Relaxed structures: amorphous SiO2/HfO2 with an oxide layer of 50% Ba and 50% Na

Each slab has the added oxide between SiO2 below and HfO2 above. Learned potentials melted, quenched and relaxed it. DFT then relaxed only its middle, for up to 12 steps.

A slab (Ba4Hf24Na4O102Si24), relaxed in r2SCAN:
158
Lattice="10.5 0 0 0 10.5 0 0 0 29" pbc="T T F"
O 7.592 0.254 5.329
O 5.003 0.852 5.319
O 8.409 8.034 5.334
O 2.281 0.068 5.605
O 10.147 10.115 5.555
O 7.334 5.437 5.706
O 4.732 4.597 5.769
O 6.743 2.852 5.874
Si 8.635 9.6 5.856
Si 6.46 1.243 5.989
O 2.041 4.934 6.042
Si 3.574 0.929 6.117
O 3.147 2.494 6.072
O 9.927 5.965 6.139
Si 8.407 6.592 6.164
Si 6.264 4.363 6.324
Si 3.355 4.049 6.457
Si 0.918 10.482 6.503
Si 0.693 5.272 6.91
O 0.814 1.424 7.226
O 8.428 9.501 7.465
O 3.861 0.274 7.593
O 6.341 0.931 7.581
O 0.218 3.897 7.575
O 7.872 6.981 7.656
O 0.94 9.397 7.707
O 5.873 8.886 7.772
O 6.105 4.55 7.956
O 3.555 4.084 8.083
O 1.153 6.205 8.138
Si 7.405 8.448 8.161
Si 5.293 10.36 8.234
Si 0.314 2.493 8.316
O 9.287 2.164 8.709
Si 4.897 4.13 8.996
Si 0.301 9.309 9.199
O 10.258 7.797 9.434
O 1.266 2.488 9.616
O 5.331 2.724 9.634
Na 8.27 5.353 9.602
O 9.56 10.269 9.556
Si 0.819 6.583 9.708
O 7.554 8.448 9.735
O 5.316 0.099 9.818
Si 9.038 1.206 10.009
O 4.56 5.252 10.095
O 1.5 9.635 10.219
O 7.522 1.363 10.457
Si 5.9 1.471 10.49
O 0.09 5.362 10.498
O 1.962 7.194 10.703
Si 1.048 2.196 11.208
O 5.752 7.337 11.229
O 10.012 1.567 11.29
Si 7.268 7.982 11.257
O 6.595 4.834 11.529
Si 5.238 5.792 11.475
Si 1.579 8.61 11.516
O 8.26 6.728 11.611
O 2.251 1.281 11.748
O 5.413 1.579 11.977
O 1.012 3.521 12.106
Si 0.112 4.899 12.142
O 7.354 9.134 12.323
O 9.042 4.409 12.384
O 0.264 8.655 12.369
O 2.822 9.243 12.447
Si 7.78 5.427 12.529
O 4.413 5.817 12.823
Si 2.49 0.277 13.023
O 0.607 5.864 13.25
Ba 9.263 10.277 13.519
Si 5.325 1.566 13.602
O 3.875 0.706 13.811
O 7.132 5.767 13.933
Ba 5.312 8.763 13.855
O 1.265 0.412 14.014
O 5.166 3.05 14.142
O 6.482 0.71 14.283
Hf 4.956 5.037 14.737
Ba 1.917 6.897 15.102
O 3.137 4.737 15.182
Ba 2.088 2.53 15.377
O 4.89 7.003 15.647
Na 7.092 2.429 15.814
Na 7.357 6.339 16.069
O 5.949 4.477 16.388
O 1.056 6.063 17.338
O 0.815 1.763 17.406
O 8.643 1.707 17.476
O 3.496 2.062 17.538
O 0.761 9.036 17.543
O 3.474 9.136 17.505
O 5.988 9.174 17.492
O 5.97 1.941 17.642
O 8.823 5.792 17.573
O 8.774 8.99 17.588
Na 10.012 3.768 17.681
Hf 4.694 7.458 17.698
O 3.804 5.562 17.789
Hf 4.809 3.712 17.907
Hf 10.083 0.266 18.015
Hf 4.85 0.295 18.067
Hf 10.147 7.34 18.086
O 6.383 7.029 18.73
Hf 7.497 2.028 19.098
Hf 2.075 2.111 19.096
O 1.157 3.874 19.119
O 6.337 3.935 19.142
Hf 2.195 5.568 19.079
Hf 7.4 8.991 19.058
Hf 2.161 9.069 19.14
Hf 7.695 5.447 19.199
O 6.298 0.237 19.453
O 1.005 0.297 19.464
O 1.021 7.32 19.544
O 3.592 7.445 19.511
O 3.544 0.277 19.583
O 8.797 0.251 19.603
O 3.603 3.716 19.604
O 8.77 3.718 19.611
O 8.776 7.325 19.659
O 2.402 2.039 21.251
O 7.651 2.043 21.262
O 2.399 5.543 21.255
O 7.647 5.545 21.268
O 2.398 9.034 21.251
O 7.645 9.038 21.264
O 4.929 5.539 21.449
O 4.931 2.039 21.452
O 10.178 2.041 21.456
O 10.175 5.54 21.456
O 4.927 9.036 21.457
O 10.174 9.036 21.46
Hf 3.817 0.287 21.734
Hf 9.066 0.288 21.746
Hf 3.815 3.788 21.734
Hf 9.063 3.789 21.749
Hf 3.812 7.287 21.737
Hf 9.059 7.288 21.75
Hf 1.156 2.037 22.84
Hf 6.401 2.037 22.846
Hf 1.15 5.537 22.842
Hf 6.395 5.538 22.849
Hf 1.154 9.034 22.841
Hf 6.399 9.036 22.849
O 2.449 0.285 23.205
O 7.696 0.29 23.217
O 2.449 3.784 23.208
O 7.695 3.785 23.223
O 2.449 7.29 23.215
O 7.695 7.292 23.229
O 0.009 0.288 23.269
O 5.253 0.289 23.268
O 0.008 3.791 23.27
O 5.252 3.79 23.266
O 0.006 7.285 23.273
O 5.252 7.285 23.268

A slab (Ba4Hf24Na4O102Si24), relaxed in r2SCAN:
158
Lattice="10.5 0 0 0 10.5 0 0 0 29" pbc="T T F"
O 1.678 7.81 5.293
O 2.26 10.498 5.526
O 1.025 2.388 5.736
O 1.518 5.007 5.791
O 9.948 6.637 5.758
O 4.038 8.484 5.945
O 7.526 5.428 6.064
Si 1.042 6.544 6.074
Si 2.509 8.99 6.051
Si 2.102 1.363 6.401
O 3.497 2.172 6.391
O 5.216 6.1 6.426
O 5.747 3.474 6.466
Si 0.705 3.779 6.51
O 9.637 4.157 6.484
O 5.687 0.768 6.551
Si 9.001 5.64 6.612
Si 6.244 4.941 6.912
Si 4.978 2.168 7.005
Si 4.938 7.596 6.954
O 6.199 8.6 7.226
O 2.074 9.091 7.604
O 1.365 6.654 7.673
Si 6.011 10.142 7.692
O 1.629 1.094 7.949
O 0.963 3.523 8.113
O 8.922 6.267 8.104
O 4.189 7.248 8.322
O 7.383 0.137 8.36
O 9.574 1.588 8.409
O 6.573 4.87 8.518
O 4.911 2.234 8.648
Si 1.471 7.997 8.599
O 4.709 10.22 8.718
Si 0.591 2.062 8.753
O 10.448 8.305 9.026
Si 8.236 1.189 9.228
Si 9.512 7.026 9.387
Si 4.134 8.583 9.41
O 7.555 2.631 9.458
O 2.493 8.365 9.838
Si 6.926 4.052 9.85
O 0.107 6.165 10.21
O 0.892 1.776 10.27
Si 4.842 2.321 10.257
O 8.316 7.432 10.424
O 8.457 0.519 10.735
O 5.583 3.714 10.673
O 4.895 8.339 10.743
O 7.834 4.923 10.833
O 5.571 1.047 10.993
O 3.431 2.489 11.021
Na 6.863 9.147 11.076
Si 7.979 6.323 11.643
Ba 1.656 10.442 11.583
Si 0.314 6.007 11.813
O 9.617 2.568 11.866
O 1.018 4.567 11.866
Si 8.731 1.278 12.194
O 9.348 6.134 12.494
O 1.163 7.195 12.518
Si 5.772 0.885 12.636
Si 0.414 3.254 12.601
O 6.843 6.811 12.606
Si 3.373 2.819 12.653
O 7.263 1.663 12.855
O 1.782 2.374 12.92
Ba 4.257 6.854 12.918
O 9.684 0.287 13.091
O 4.39 1.595 13.244
O 5.925 9.908 13.167
O 3.823 4.202 13.257
O 10.14 3.802 13.871
Si 1.192 7.664 14.168
O 2.591 8.421 14.193
O 10.448 8.751 14.434
Si 10.22 10.396 14.691
Ba 7.491 8.407 14.787
Ba 6.965 4.168 14.857
Na 3.462 10.277 14.93
O 1.051 6.31 15.049
O 1.11 0.611 15.08
O 5.452 6.926 15.543
O 8.901 0.18 15.573
Na 3.474 4.239 15.583
Hf 10.415 4.563 15.641
O 8.783 6.035 15.688
O 1.462 3.321 15.958
O 5.275 2.699 16.061
O 8.98 3.042 16.219
Hf 1.619 1.628 16.988
O 3.39 0.308 17.218
O 0.101 0.21 17.448
Hf 8.896 1.452 17.392
O 6.862 0.639 17.548
O 6.867 5.306 17.482
O 3.667 5.603 17.465
Na 1.605 6.734 17.464
Hf 5.354 6.746 17.463
Hf 4.946 1.694 17.623
O 10.38 5.25 17.591
Hf 8.702 6.522 17.612
O 7.231 8 17.754
O 3.088 2.716 18.015
O 9.904 7.98 18.041
O 0.27 2.446 18.245
O 4.899 8.478 18.455
O 1.892 8.4 18.834
O 8.399 2.912 18.909
Hf 6.793 9.652 18.919
O 5.328 3.062 19.041
Hf 3.536 4.386 19.031
Hf 0.154 9.502 19.02
Hf 3.338 9.665 19.028
Hf 10.307 4.085 19.16
Hf 6.92 4.211 19.163
O 8.678 10.441 19.397
O 5.156 0.301 19.529
O 1.669 5.033 19.55
O 8.662 5.507 19.536
O 1.737 0.365 19.588
O 5.236 5.599 19.577
O 3.44 4.307 21.201
O 6.942 4.308 21.203
O 10.442 4.309 21.205
O 3.442 9.557 21.19
O 6.939 9.56 21.191
O 10.442 9.563 21.189
O 3.441 1.584 21.385
O 6.941 1.584 21.389
O 10.441 1.588 21.387
O 3.442 6.831 21.396
O 6.942 6.832 21.395
O 10.442 6.834 21.385
Hf 1.69 0.469 21.672
Hf 5.19 0.468 21.671
Hf 8.691 0.471 21.672
Hf 1.69 5.717 21.685
Hf 5.191 5.718 21.686
Hf 8.692 5.717 21.687
Hf 3.441 3.05 22.781
Hf 6.941 3.05 22.783
Hf 10.442 3.05 22.785
Hf 3.442 8.306 22.777
Hf 6.942 8.306 22.777
Hf 10.442 8.305 22.772
O 1.69 9.596 23.143
O 5.189 9.597 23.144
O 8.688 9.596 23.14
O 1.691 1.9 23.203
O 5.189 1.901 23.201
O 8.691 1.901 23.205
O 1.692 4.343 23.157
O 5.19 4.343 23.156
O 8.69 4.343 23.159
O 1.687 7.156 23.207
O 5.192 7.156 23.21
O 8.695 7.157 23.207

A slab (Ba4Hf24Na4O102Si24), relaxed in r2SCAN:
158
Lattice="10.5 0 0 0 10.5 0 0 0 29" pbc="T T F"
O 0.426 2.668 5.142
O 5.72 2.302 5.207
O 3.056 2.138 5.264
O 8.345 2.953 5.295
O 6.562 4.777 5.773
Si 6.883 3.196 5.902
Si 9.728 3.36 6.003
Si 4.426 1.811 6.055
Si 1.737 2.535 6.098
O 10.031 4.957 6.128
O 4.343 6.039 6.097
O 3.531 8.483 6.175
O 1.696 6.511 6.276
O 4.562 0.267 6.432
Si 3.181 6.99 6.677
Si 5.746 5.693 6.822
O 1.871 3.975 6.866
Si 0.891 5.282 6.968
O 1.403 1.349 7.174
O 6.633 6.939 7.31
Si 4.098 9.515 7.298
O 4.299 2.592 7.478
O 6.863 2.815 7.497
O 9.836 2.84 7.557
O 9.449 0.381 8.032
Si 0.095 1.511 8.13
O 5.412 4.876 8.183
O 5.341 8.984 8.187
Si 5.512 3.273 8.297
O 3.284 7.019 8.312
O 7.892 8.933 8.359
O 2.936 9.624 8.45
O 0.522 5.616 8.506
Si 6.588 8.017 8.514
Si 8.437 10.247 9.1
O 7.119 0.645 9.344
Si 2.55 8.377 9.474
O 0.527 1.506 9.693
O 5.588 2.777 9.815
O 6.428 7.401 10.034
Si 0.575 6.04 10.056
O 1.302 9.385 10.086
O 1.75 7.096 10.19
Na 3.887 5.998 10.359
Si 6.194 1.363 10.451
O 9.559 6.52 10.476
O 9.328 10.206 10.488
Si 0.444 0.08 10.588
O 3.794 8.482 10.558
O 4.808 0.551 10.787
O 0.928 4.868 11.125
Ba 9.35 2.808 11.538
Si 4.355 9.65 11.507
O 7.038 1.753 11.721
Si 6.345 7.6 11.684
O 0.87 0.647 12.047
Si 9.085 6.443 12.042
O 5.765 9.067 12.085
O 7.883 7.542 12.243
O 5.276 6.534 12.304
O 2.834 5.664 12.536
O 8.453 5.063 12.581
O 3.232 10.007 12.605
Si 1.206 5.24 12.837
O 10.496 6.54 12.932
Ba 5.112 2.54 13.171
Si 1.877 0.146 13.285
O 0.335 3.861 13.27
Si 4.166 6.035 13.514
O 2.488 1.459 14.055
O 4.758 4.72 14.159
O 1.018 9.782 14.274
Hf 9.286 4.582 14.519
O 1.534 5.465 14.539
O 3.852 7.181 14.648
O 8.042 3.239 14.751
O 4.756 1.674 15.467
Si 3.181 1.683 15.568
Ba 0.999 7.812 15.676
O 2.668 3.231 15.819
Si 1.634 4.448 15.796
Na 0.313 1.483 15.98
O 0.136 3.807 16.032
O 9.243 5.936 16.07
Na 7.75 7.723 16.263
O 6.146 6.271 16.367
Ba 6.02 3.774 16.544
O 2.494 0.66 16.599
Hf 4.642 7.341 16.555
O 5.701 9 16.627
O 2.034 5.562 16.927
Hf 9.71 4.848 17.792
O 3.424 8.614 17.985
O 8.018 9.06 18.048
O 0.379 1.035 18.237
O 8.136 3.763 18.165
O 4.011 3.431 18.31
O 0.642 9.009 18.273
Hf 6.128 9.906 18.322
O 0.858 3.883 18.512
O 4.341 6.255 18.455
Hf 2.315 10.357 18.452
O 7.43 0.967 18.7
Hf 2.721 4.875 18.745
O 4.5 0.596 18.815
O 9.902 6.438 18.95
Hf 9.362 10.274 18.894
Na 7.802 7.363 19.776
Hf 3.911 7.73 19.778
O 2.305 1.209 19.939
Hf 4.133 2.278 19.89
Hf 0.611 2.393 19.895
Hf 7.851 2.614 19.869
Hf 0.619 7.709 19.874
O 5.732 8.725 19.936
O 2.238 6.446 19.952
O 9.405 1.241 20.28
O 5.957 3.228 20.321
O 2.376 9.018 20.316
O 2.516 3.661 20.418
O 9.483 3.751 20.401
O 9.548 8.945 20.386
O 0.677 2.465 22.02
O 4.179 2.465 22.016
O 7.687 2.462 22.02
O 0.677 7.716 22.009
O 4.178 7.717 22.01
O 7.682 7.712 22.012
O 0.675 4.99 22.211
O 4.177 4.989 22.213
O 7.68 4.989 22.212
O 0.677 10.243 22.203
O 4.181 10.243 22.206
O 7.68 10.24 22.201
Hf 2.425 3.875 22.502
Hf 5.928 3.877 22.503
Hf 9.427 3.872 22.506
Hf 2.427 9.128 22.49
Hf 5.929 9.126 22.493
Hf 9.428 9.122 22.489
Hf 0.677 1.208 23.599
Hf 4.18 1.212 23.598
Hf 7.681 1.205 23.599
Hf 0.676 6.464 23.595
Hf 4.175 6.465 23.596
Hf 7.678 6.462 23.598
O 2.428 0.061 24.018
O 5.932 0.061 24.021
O 9.426 0.056 24.019
O 2.429 2.502 23.973
O 5.927 2.503 23.973
O 9.429 2.499 23.981
O 2.425 5.315 24.026
O 5.927 5.317 24.025
O 9.425 5.313 24.029
O 2.424 7.756 23.962
O 5.924 7.757 23.968
O 9.428 7.754 23.968

A slab (Ba4Hf24Na4O102Si24), relaxed in r2SCAN:
158
Lattice="10.5 0 0 0 10.5 0 0 0 29" pbc="T T F"
O 8.34 2.939 5.364
O 9.342 5.638 5.603
O 2.795 9.296 5.794
O 0.24 7.899 5.928
O 4.373 0.968 5.952
O 0.444 3.66 5.962
Si 9.357 4.074 6.05
O 2.63 5.498 6.068
O 7.881 7.636 6.324
O 5.598 9.187 6.374
O 5.832 3.13 6.492
Si 9.432 7.019 6.471
Si 4.148 9.952 6.5
O 2.979 3.093 6.569
Si 1.805 4.212 6.694
O 5.072 6.774 6.662
Si 1.552 8.604 6.667
Si 4.413 2.364 6.8
Si 7.42 2.819 6.772
Si 6.339 7.835 6.938
Si 3.541 6.37 7.117
O 8.438 3.956 7.448
O 2.469 7.542 7.531
O 0.802 9.751 7.53
O 7.462 1.465 7.705
O 9.897 6.681 8.011
O 3.784 10.035 8.092
O 1.189 4.68 8.151
O 4.423 2.023 8.389
O 3.766 5.393 8.391
O 6.7 7.83 8.516
Si 0.62 0.262 8.77
O 9.77 1.144 8.756
O 1.883 1.278 8.77
Si 3.447 0.871 8.953
Si 0.252 5.694 9.012
Si 8.202 1.289 9.16
O 5.735 4.026 9.66
Si 4.533 5.088 9.777
O 9.661 4.909 9.912
O 7.776 2.602 9.966
O 1.249 6.531 9.994
Si 6.511 7.472 10.088
O 0.561 9.886 10.128
O 8.024 0.138 10.274
O 5.256 6.447 10.319
O 3.667 0.473 10.5
O 7.946 6.91 10.59
O 3.394 4.468 10.729
Si 6.684 3.416 10.838
O 2.926 8.396 10.955
O 6.124 8.766 10.957
Na 0.103 3.009 11.06
Si 8.741 5.584 11.141
Si 1.859 7.196 11.334
O 7.529 4.582 11.544
Si 3.266 9.866 11.609
Si 0.491 9.591 11.709
Si 8.379 0.514 11.86
O 5.808 2.647 11.955
O 0.688 8.038 12.097
O 8.98 1.895 12.317
Si 2.886 4.553 12.287
O 9.746 5.814 12.312
O 9.54 9.903 12.311
O 1.829 10.337 12.342
O 2.527 6.182 12.403
Si 6.013 9.268 12.511
O 7.012 0.078 12.644
O 1.66 3.624 12.625
O 4.439 9.707 12.686
O 4.24 4.336 13.202
Si 5.02 2.855 13.422
Na 5.533 6.261 13.575
O 6.444 8.25 13.62
O 3.987 1.755 13.856
Ba 8.965 7.604 14.078
Ba 10.079 4.097 14.245
O 7.787 5.442 14.393
O 6.176 3.06 14.576
Ba 1.84 1.056 14.998
Ba 7.714 0.815 15.202
O 9.805 9.497 15.581
Hf 6.798 4.594 15.734
O 9.978 2.054 15.828
O 10.482 6.095 15.816
Na 1.732 7.379 15.81
O 5.328 5.887 15.872
O 8.273 4.432 17.224
O 5.894 0.783 17.303
O 3.161 0.897 17.327
O 3.348 7.264 17.396
O 8.463 7.497 17.432
O 5.806 3.844 17.504
O 3.249 3.95 17.527
Hf 9.682 9.25 17.484
Na 4.494 9.367 17.456
O 8.496 0.517 17.605
O 0.348 3.948 17.642
Hf 4.47 5.599 17.674
Hf 9.924 5.831 17.654
Hf 9.977 2.081 17.83
O 0.555 0.241 17.886
Hf 4.654 2.229 17.928
O 0.642 7.92 17.885
O 6.077 5.963 18.863
O 6.129 9.133 18.943
Hf 7.071 0.436 19.007
Hf 2.145 0.615 19.046
Hf 7.26 4.049 19.047
Hf 1.864 4.016 19.052
Hf 2.186 7.41 19.056
Hf 7.335 7.564 19.107
O 0.88 5.8 19.17
O 0.906 2.235 19.338
O 6.071 2.239 19.416
O 8.617 2.474 19.373
O 3.383 5.712 19.533
O 8.583 5.724 19.523
O 8.67 9.24 19.515
O 2.997 9.28 19.471
O 3.411 2.238 19.56
O 2.188 0.522 21.183
O 7.439 0.522 21.173
O 2.188 4.021 21.182
O 7.44 4.021 21.172
O 2.19 7.52 21.184
O 7.441 7.52 21.172
O 4.714 0.516 21.378
O 9.966 0.516 21.374
O 4.714 4.016 21.378
O 9.967 4.018 21.373
O 4.715 7.515 21.376
O 9.968 7.518 21.371
Hf 3.601 2.267 21.67
Hf 8.854 2.267 21.658
Hf 3.601 5.766 21.669
Hf 8.853 5.767 21.657
Hf 3.603 9.266 21.668
Hf 8.854 9.266 21.657
Hf 0.936 0.515 22.766
Hf 6.19 0.515 22.76
Hf 0.936 4.016 22.765
Hf 6.19 4.016 22.759
Hf 0.936 7.516 22.765
Hf 6.19 7.515 22.759
O 2.231 2.27 23.142
O 7.484 2.269 23.13
O 2.231 5.767 23.141
O 7.483 5.768 23.128
O 2.231 9.269 23.139
O 7.482 9.268 23.127
O 5.044 2.266 23.191
O 10.29 2.267 23.186
O 5.043 5.766 23.19
O 10.289 5.768 23.187
O 5.043 9.265 23.19
O 10.289 9.265 23.187

A slab (Ba4Hf24Na4O102Si24), relaxed in r2SCAN:
158
Lattice="10.5 0 0 0 10.5 0 0 0 29" pbc="T T F"
O 6.88 1.986 5.314
O 9.453 3.037 5.303
O 0.9 5.006 5.407
O 8.8 5.603 5.528
O 7.811 8.13 5.549
O 8.746 0.333 5.687
O 3.539 5.602 5.705
O 6.226 5.941 5.807
Si 8.409 1.913 5.89
Si 9.922 4.499 5.923
O 1.839 7.519 5.918
O 4.389 0.881 5.966
O 4.967 3.49 6.013
Si 5.539 1.998 6.237
Si 2.026 5.938 6.171
Si 7.684 6.596 6.15
O 10.185 8.838 6.236
O 2.057 10.131 6.218
Si 4.941 5.082 6.323
Si 8.664 9.329 6.297
Si 1.22 8.806 6.66
Si 3.386 0.126 7.008
O 8.416 2.32 7.461
O 10.035 4.465 7.552
O 3.985 9.291 7.693
O 5.978 1.661 7.782
O 1.813 5.718 7.772
O 7.998 6.759 7.765
O 8.048 9.364 7.817
O 4.933 5.23 7.927
O 3.024 1.074 8.251
O 1.68 3.224 8.35
O 1.264 8.725 8.282
Si 0.859 4.606 8.466
O 5.887 7.891 8.476
Si 7.259 2.281 8.576
Si 7.469 8.053 8.617
Si 4.512 8.521 8.995
Si 2.775 2.361 9.161
O 6.71 3.69 9.249
Si 5.207 4.397 9.277
O 4.133 3.205 9.446
O 3.569 7.309 9.484
O 9.839 9.814 9.507
O 7.87 1.319 9.753
Si 0.712 8.962 9.78
O 0.393 5.023 9.92
O 7.873 7.978 10.165
O 4.681 9.541 10.241
Si 9.1 0.444 10.404
O 2.297 1.962 10.646
O 5.04 5.4 10.565
O 0.598 7.542 10.556
O 1.564 9.966 10.729
O 10.25 1.454 10.916
Si 3.848 6.527 10.882
Si 0.889 6.019 11.141
Na 8.545 5.774 11.231
O 2.505 5.756 11.297
Si 1.25 0.931 11.412
Si 7.856 8.582 11.731
O 8.556 10.101 11.682
Si 4.798 9.21 11.86
O 4.256 7.627 11.994
O 6.38 9.063 12.132
O 0.036 5.55 12.357
O 8.449 7.5 12.661
O 4.248 10.293 12.855
O 1.417 1.085 12.958
Ba 3.845 2.424 12.984
Na 10.468 3.659 13.594
Ba 7.337 0.679 14.069
O 2.127 3.57 14.225
Na 9.716 6.506 14.156
O 5.731 2.618 14.884
O 6.766 9.136 15.148
O 8.86 4.651 15.187
O 4.214 5.598 15.295
O 1.266 6.432 15.387
O 9.172 2.03 15.465
Ba 1.064 0.906 15.579
Hf 2.484 4.846 15.592
Na 6.482 5.297 15.557
Ba 4.374 8.16 15.606
O 9.789 9.054 15.625
Si 8.793 3.423 16.188
O 2.133 9.155 16.312
Si 5.893 2.558 16.482
Hf 0.71 7.906 16.537
Hf 8.001 8.599 16.497
O 6.128 1.027 16.946
O 7.272 3.41 16.943
O 1.822 3.575 17.051
O 6.596 7.205 17.111
O 4.722 3.285 17.342
O 9.253 7.143 17.274
O 9.62 3.533 17.667
O 7.921 9.823 18.075
O 4.107 7.03 18.205
O 0.692 0.094 18.293
O 4.133 10.298 18.254
O 1.022 6.912 18.361
Hf 6.033 0.227 18.778
Hf 1.034 3.467 18.812
Hf 5.998 6.841 18.916
Hf 9.567 6.767 19.15
Hf 9.413 0.122 19.215
Hf 4.081 3.441 19.215
O 7.8 5.559 19.206
O 7.769 1.595 19.283
Hf 8.434 3.502 19.341
Hf 2.521 10.496 19.27
O 2.465 2.103 19.352
O 2.475 4.783 19.43
Hf 2.692 6.864 19.481
O 5.889 8.711 19.701
O 5.197 1.812 19.782
O 10.225 2.038 19.754
O 10.282 4.93 19.753
O 5.18 5.109 19.77
O 9.887 8.697 19.782
O 2.284 8.714 19.998
O 3.834 3.466 21.385
O 9.083 3.462 21.376
O 3.834 6.967 21.384
O 9.082 6.965 21.377
O 3.835 10.469 21.384
O 9.084 10.466 21.381
O 1.114 3.468 21.572
O 6.363 3.469 21.578
O 1.113 6.966 21.576
O 6.363 6.97 21.584
O 1.115 10.465 21.575
O 6.364 10.471 21.579
Hf -0.001 1.716 21.857
Hf 5.249 1.719 21.867
Hf 0.001 5.215 21.858
Hf 5.251 5.219 21.869
Hf 0.001 8.716 21.86
Hf 5.252 8.72 21.866
Hf 2.585 3.466 22.967
Hf 7.839 3.466 22.965
Hf 2.587 6.965 22.968
Hf 7.841 6.966 22.968
Hf 2.587 10.466 22.967
Hf 7.838 10.468 22.967
O 3.884 1.716 23.344
O 9.137 1.717 23.337
O 3.885 5.218 23.343
O 9.137 5.214 23.333
O 3.885 8.716 23.34
O 9.137 8.711 23.336
O 1.442 1.719 23.383
O 6.693 1.72 23.392
O 1.442 5.216 23.389
O 6.695 5.217 23.394
O 1.443 8.717 23.39
O 6.695 8.722 23.394

A slab (Ba4Hf24Na4O102Si24), relaxed in r2SCAN:
158
Lattice="10.5 0 0 0 10.5 0 0 0 29" pbc="T T F"
O 8.882 0.385 5.045
O 0.942 1.291 5.139
O 3.593 0.827 5.272
O 0.524 9.231 5.268
O 6.196 0.616 5.358
O 0.556 6.672 5.5
Si 10.387 0.167 5.625
O 7.774 2.646 5.838
O 2.601 3.229 5.781
Si 7.65 1.052 5.891
Si 2.325 1.642 5.881
O 9.667 4.363 5.997
O 2.803 8.039 6.004
Si 1.197 8.036 6.12
O 5.389 7.23 6.187
Si 4.857 0.524 6.256
O 7.023 5.058 6.261
Si 8.195 3.984 6.617
O 4.294 5.002 6.592
Si 0.125 5.529 6.566
Si 5.708 5.776 6.849
Si 4.173 8.086 6.865
Si 2.924 4.26 6.996
O 4.696 9.592 6.957
O 10.269 0.291 7.236
O 1.544 5.079 7.226
O 7.701 0.554 7.443
O 2.305 1.253 7.484
O 4.858 1.587 7.514
O 9.619 6.216 7.66
O 0.794 8.129 7.718
O 8.791 8.791 8.14
Si 8.999 10.402 8.146
O 8.339 3.732 8.214
Si 3.509 1.893 8.391
O 3.242 3.494 8.401
O 5.988 5.991 8.437
O 3.883 7.493 8.359
Si 9.894 7.629 8.396
Si 4.985 6.852 9.382
Na 1.355 0.309 9.545
O 9.283 0.334 9.687
Si 8.24 3.937 9.842
O 3.506 1.441 9.885
O 10.004 7.274 9.969
O 5.853 7.982 10.161
O 9.664 4.649 10.307
O 4.175 5.834 10.35
O 7.948 2.393 10.378
O 7.006 4.698 10.479
O 1.997 9.048 10.478
O 6.807 0.011 10.604
Si 8.203 0.868 10.829
O 1.544 5.709 10.835
Si 10.448 5.982 10.848
Ba 4.894 3.254 10.955
Si 5.94 9.241 11.178
Si 3.016 5.927 11.552
O 4.435 9.69 11.572
Si 2.909 8.952 11.716
O 3.229 7.394 12.179
O 8.68 0.758 12.36
O 10.064 6.209 12.419
O 3.312 4.686 12.511
O 6.632 8.862 12.579
O 9.277 3.259 12.842
Na 0.899 3.89 12.902
Ba 7.523 4.992 12.997
O 2.401 9.679 13.101
O 9.028 8.361 13.479
Si 8.776 1.941 13.578
Si 9.993 7.098 13.829
Si 7.484 8.52 13.939
Ba 4.922 0.124 14.14
O 7.2 2.17 14.12
O 0.963 7.649 14.229
O 6.878 7.122 14.454
Si 1.876 9.042 14.525
O 1.476 3.138 14.823
O 9.563 1.632 14.944
O 9.293 6.187 14.953
O 7.217 9.651 15.048
O 3.229 8.486 15.257
O 0.899 10.03 15.309
O 6.476 4.529 15.352
O 3.098 0.977 15.472
Ba 3.438 4.387 15.627
Hf 0.998 1.632 15.855
Hf 7.269 2.756 16.126
Hf 7.411 6.185 16.209
Na 0.33 7.891 16.531
O 5.482 2.178 16.66
O 5.616 6.86 16.967
O 8.323 7.918 17.093
O 5.24 9.769 17.081
O 7.979 0.98 17.214
O 8.112 4.383 17.193
O 2.511 6.468 17.203
Hf 3.884 7.997 17.163
Hf 7.227 9.65 17.165
Hf 3.916 0.943 17.265
O 2.498 2.488 17.319
O 2.631 9.716 17.604
O 10.464 2.246 17.7
O 10.297 6.238 18.216
O 10.24 9.651 18.358
Na 5.578 5.142 18.469
Hf 9.352 1.009 18.883
Hf 9.225 4.546 18.941
Hf 9.335 7.879 19.016
Hf 1.884 6.114 19.103
Hf 1.901 2.694 19.204
O 3.361 4.465 19.176
O 3.529 7.811 19.171
O 7.745 9.57 19.187
O 3.472 1.058 19.252
O 7.916 6.159 19.324
Hf 1.703 9.704 19.35
O 8.191 2.716 19.421
O 0.741 4.325 19.474
O 0.889 7.873 19.713
O 0.836 1.012 19.765
O 5.391 2.702 20.475
O 5.361 6.154 20.498
O 5.341 9.687 20.543
O 8.812 0.793 20.949
O 8.822 4.519 20.987
O 8.8 7.969 20.978
Hf 4.426 0.945 21.086
O 2.89 2.713 21.096
Hf 4.333 4.422 21.068
O 2.852 6.171 21.073
Hf 4.399 7.918 21.061
O 2.873 9.668 21.076
Hf 7.301 2.681 21.348
Hf 7.3 6.184 21.347
Hf 7.301 9.682 21.351
O 6.411 0.932 21.973
O 0.386 2.672 22.004
O 6.412 4.432 21.965
O 0.385 6.178 22.007
O 6.41 7.932 21.974
O 0.385 9.676 22.015
Hf 9.823 0.93 22.72
Hf 9.825 4.43 22.707
Hf 9.823 7.93 22.716
O 3.463 0.928 22.893
Hf 2.137 2.677 22.94
O 3.465 4.432 22.892
Hf 2.138 6.179 22.942
O 3.467 7.93 22.904
Hf 2.138 9.676 22.946
O 8.609 2.68 23.067
O 8.607 6.174 23.063
O 8.606 9.676 23.073
O 1.097 0.93 23.789
O 1.098 4.425 23.78
O 1.096 7.924 23.787
